Relaxed structures: P63/mmc Be(0001) on I-42d AgGaTe2(110)

24 cells of Be(0001) on 2 of AgGaTe2(110), with [1-210] along [1-10]; the film is strained by +2.7% and −1.2% in the plane and +0.1% along its normal. The learned potential PET-MAD placed the film on the substrate, for up to three pairs of terminations. DFT then relaxed up to 6 Å on each side of the interface, with the rest of the substrate held and the rest of the film rigid, and the same atoms of each slab alone.

The strained slab of P63/mmc Be(0001) alone (Be144), relaxed in r2SCAN+rVV10:
144
Lattice="5.319 7.1821 0 -9.6979 7.1821 0 0 0 22.4" pbc="T T F"
Be -0.169 0.808 6.667
Be 1.161 2.603 6.667
Be -1.121 2.902 6.667
Be -3.402 3.201 6.667
Be 2.49 4.399 6.667
Be 0.209 4.698 6.667
Be -2.072 4.997 6.667
Be -4.353 5.296 6.667
Be -6.634 5.596 6.667
Be 3.82 6.194 6.667
Be 1.539 6.493 6.667
Be -0.742 6.792 6.667
Be -3.023 7.092 6.667
Be -5.304 7.391 6.667
Be -7.585 7.691 6.667
Be 2.869 8.289 6.667
Be 0.587 8.588 6.667
Be -1.694 8.887 6.667
Be -3.975 9.187 6.667
Be -6.256 9.486 6.667
Be -0.364 10.683 6.667
Be -2.645 10.982 6.667
Be -4.926 11.282 6.667
Be -3.596 13.077 6.667
Be -0.065 2.119 8.503
Be -2.346 2.418 8.503
Be 1.264 3.914 8.503
Be -1.017 4.213 8.503
Be -3.298 4.513 8.503
Be -5.579 4.812 8.503
Be 2.594 5.71 8.503
Be 0.313 6.009 8.503
Be -1.968 6.308 8.503
Be -4.249 6.608 8.503
Be -6.53 6.907 8.503
Be -8.812 7.206 8.503
Be 3.924 7.505 8.503
Be 1.643 7.804 8.503
Be -0.638 8.104 8.503
Be -2.919 8.403 8.503
Be -5.2 8.703 8.504
Be -7.482 9.002 8.503
Be 0.691 9.899 8.503
Be -1.59 10.199 8.503
Be -3.871 10.498 8.503
Be -6.152 10.797 8.503
Be -2.541 12.294 8.503
Be -4.822 12.593 8.503
Be -0.162 0.798 10.302
Be 1.168 2.593 10.302
Be -1.114 2.892 10.302
Be -3.395 3.192 10.302
Be 2.497 4.389 10.302
Be 0.216 4.688 10.302
Be -2.065 4.987 10.302
Be -4.346 5.286 10.302
Be -6.627 5.586 10.302
Be 3.827 6.184 10.302
Be 1.546 6.483 10.302
Be -0.735 6.782 10.302
Be -3.016 7.082 10.302
Be -5.298 7.381 10.302
Be -7.579 7.681 10.302
Be 2.876 8.279 10.302
Be 0.594 8.578 10.302
Be -1.687 8.877 10.302
Be -3.968 9.177 10.302
Be -6.249 9.476 10.302
Be -0.357 10.673 10.302
Be -2.638 10.972 10.302
Be -4.919 11.272 10.302
Be -3.589 13.067 10.302
Be -0.064 2.112 12.089
Be -2.345 2.412 12.089
Be 1.266 3.908 12.089
Be -1.015 4.207 12.089
Be -3.297 4.506 12.089
Be -5.578 4.806 12.089
Be 2.596 5.703 12.089
Be 0.314 6.003 12.089
Be -1.967 6.302 12.089
Be -4.248 6.601 12.089
Be -6.529 6.9 12.089
Be -8.81 7.2 12.089
Be 3.925 7.499 12.089
Be 1.644 7.798 12.089
Be -0.637 8.097 12.089
Be -2.918 8.397 12.089
Be -5.199 8.696 12.089
Be -7.481 8.995 12.089
Be 0.693 9.893 12.089
Be -1.589 10.192 12.089
Be -3.87 10.491 12.089
Be -6.151 10.791 12.089
Be -2.54 12.287 12.089
Be -4.821 12.586 12.089
Be -0.164 0.796 13.873
Be 1.166 2.592 13.873
Be -1.115 2.891 13.873
Be -3.397 3.19 13.873
Be 2.496 4.387 13.873
Be 0.214 4.687 13.873
Be -2.067 4.986 13.873
Be -4.348 5.285 13.873
Be -6.629 5.584 13.873
Be 3.825 6.183 13.873
Be 1.544 6.482 13.873
Be -0.737 6.781 13.873
Be -3.018 7.081 13.873
Be -5.299 7.38 13.873
Be -7.581 7.679 13.873
Be 2.874 8.278 13.873
Be 0.593 8.577 13.873
Be -1.688 8.876 13.873
Be -3.97 9.175 13.873
Be -6.251 9.475 13.873
Be -0.359 10.672 13.873
Be -2.64 10.971 13.873
Be -4.921 11.27 13.873
Be -3.591 13.066 13.873
Be -0.058 2.106 15.7
Be -2.339 2.406 15.7
Be 1.272 3.902 15.7
Be -1.009 4.201 15.7
Be -3.29 4.5 15.7
Be -5.572 4.8 15.7
Be 2.602 5.698 15.7
Be 0.32 5.997 15.7
Be -1.961 6.296 15.7
Be -4.242 6.595 15.7
Be -6.523 6.894 15.7
Be -8.804 7.194 15.7
Be 3.931 7.493 15.7
Be 1.65 7.792 15.7
Be -0.631 8.092 15.7
Be -2.912 8.391 15.7
Be -5.193 8.69 15.7
Be -7.474 8.989 15.7
Be 0.699 9.887 15.7
Be -1.582 10.186 15.7
Be -3.864 10.486 15.7
Be -6.145 10.785 15.7
Be -2.534 12.281 15.7
Be -4.815 12.58 15.7
